Relaxed crystal structures

Mn3CoAs3 (Pnma), relaxed in r2SCAN:
{"group": "Pnma", "cell": {"a": 6.745, "b": 5.677, "c": 11.651}, "sites": [["Mn", "4a", 0, 0, 0], ["Mn", "8d", -0.0035, -0.0012, 0.3342], ["Co", "4c", 0.6624, 0.25, 0.3361], ["As", "4c", 0.3428, 0.25, 0.9938], ["As", "4c", 0.3187, 0.25, 0.3417], ["As", "4c", 0.3373, 0.25, 0.6668]]}

Mn4Sn3 (Pnma), relaxed in r2SCAN:
{"group": "Pnma", "cell": {"a": 7.541, "b": 5.64, "c": 12.844}, "sites": [["Mn", "4a", 0, 0, 0], ["Mn", "8d", -0.0224, 0.0008, 0.3307], ["Mn", "4c", 0.6553, 0.25, 0.3363], ["Sn", "4c", 0.3405, 0.25, 0.9848], ["Sn", "4c", 0.2992, 0.25, 0.3545], ["Sn", "4c", 0.349, 0.25, 0.669]]}

Mn3NiGe3 (Pnma), relaxed in r2SCAN:
{"group": "Pnma", "cell": {"a": 6.677, "b": 5.549, "c": 11.498}, "sites": [["Mn", "4a", 0, 0, 0], ["Mn", "8d", -0.0079, -0.0032, 0.3341], ["Ni", "4c", 0.6615, 0.25, 0.3359], ["Ge", "4c", 0.3424, 0.25, 0.9897], ["Ge", "4c", 0.3113, 0.25, 0.3478], ["Ge", "4c", 0.3394, 0.25, 0.6685]]}

Mn3NiSb3 (Pnma), relaxed in r2SCAN:
{"group": "Pnma", "cell": {"a": 7.312, "b": 5.73, "c": 12.663}, "sites": [["Mn", "4a", 0, 0, 0], ["Mn", "8d", -0.011, 0.0006, 0.3309], ["Ni", "4c", 0.6626, 0.25, 0.3344], ["Sb", "4c", 0.3411, 0.25, 0.9933], ["Sb", "4c", 0.3151, 0.25, 0.3451], ["Sb", "4c", 0.3411, 0.25, 0.6672]]}

Mn2Ni2Sn3 (Pnma), relaxed in r2SCAN:
{"group": "Pnma", "cell": {"a": 7.186, "b": 5.363, "c": 12.497}, "sites": [["Mn", "4a", 0, 0, 0], ["Ni", "8d", -0.03, 0.0094, 0.3293], ["Mn", "4c", 0.656, 0.25, 0.3366], ["Sn", "4c", 0.3652, 0.25, 0.981], ["Sn", "4c", 0.2821, 0.25, 0.3578], ["Sn", "4c", 0.3462, 0.25, 0.6791]]}

Mn2Cu2Sn3 (Pnma), relaxed in r2SCAN:
{"group": "Pnma", "cell": {"a": 7.448, "b": 5.303, "c": 12.85}, "sites": [["Mn", "4a", 0, 0, 0], ["Cu", "8d", -0.029, 0.0023, 0.3306], ["Mn", "4c", 0.6523, 0.25, 0.3311], ["Sn", "4c", 0.3444, 0.25, 0.984], ["Sn", "4c", 0.2854, 0.25, 0.3605], ["Sn", "4c", 0.3518, 0.25, 0.6716]]}

Mn2Cu2In3 (Pnma), relaxed in r2SCAN:
{"group": "Pnma", "cell": {"a": 7.379, "b": 5.389, "c": 12.887}, "sites": [["Mn", "4a", 0, 0, 0], ["Cu", "8d", -0.0387, 0.0111, 0.3264], ["Mn", "4c", 0.6458, 0.25, 0.3412], ["In", "4c", 0.3676, 0.25, 0.9806], ["In", "4c", 0.2775, 0.25, 0.3548], ["In", "4c", 0.3522, 0.25, 0.6802]]}

Mn2TiTe4 (Pnma), relaxed in r2SCAN:
{"group": "Pnma", "cell": {"a": 14.258, "b": 8.128, "c": 6.342}, "sites": [["Mn", "4a", 0, 0, 0], ["Mn", "4c", 0.2479, 0.25, 0.024], ["Ti", "4c", 0.2498, 0.25, 0.5256], ["Te", "4c", 0.0881, 0.25, 0.7692], ["Te", "4c", 0.4097, 0.25, 0.2751], ["Te", "8d", 0.1646, -0.0007, 0.2767]]}
